Relaxed crystal structures

InTeS (Pc), relaxed in r2SCAN+rVV10:
{"group": "Pc", "cell": {"a": 7.105, "b": 5.666, "c": 8.247, "beta": 90.77}, "sites": [["In", "2a", 0.1486, 0.9449, 0.3741], ["In", "2a", 0.8533, 0.5564, 0.6244], ["Te", "2a", 0.4738, 0.4864, 0.6275], ["Te", "2a", 0.5128, 0.1034, 0.383], ["S", "2a", 0.0533, 0.4977, 0.8772], ["S", "2a", 0.9459, -0.0024, 0.1221]]}
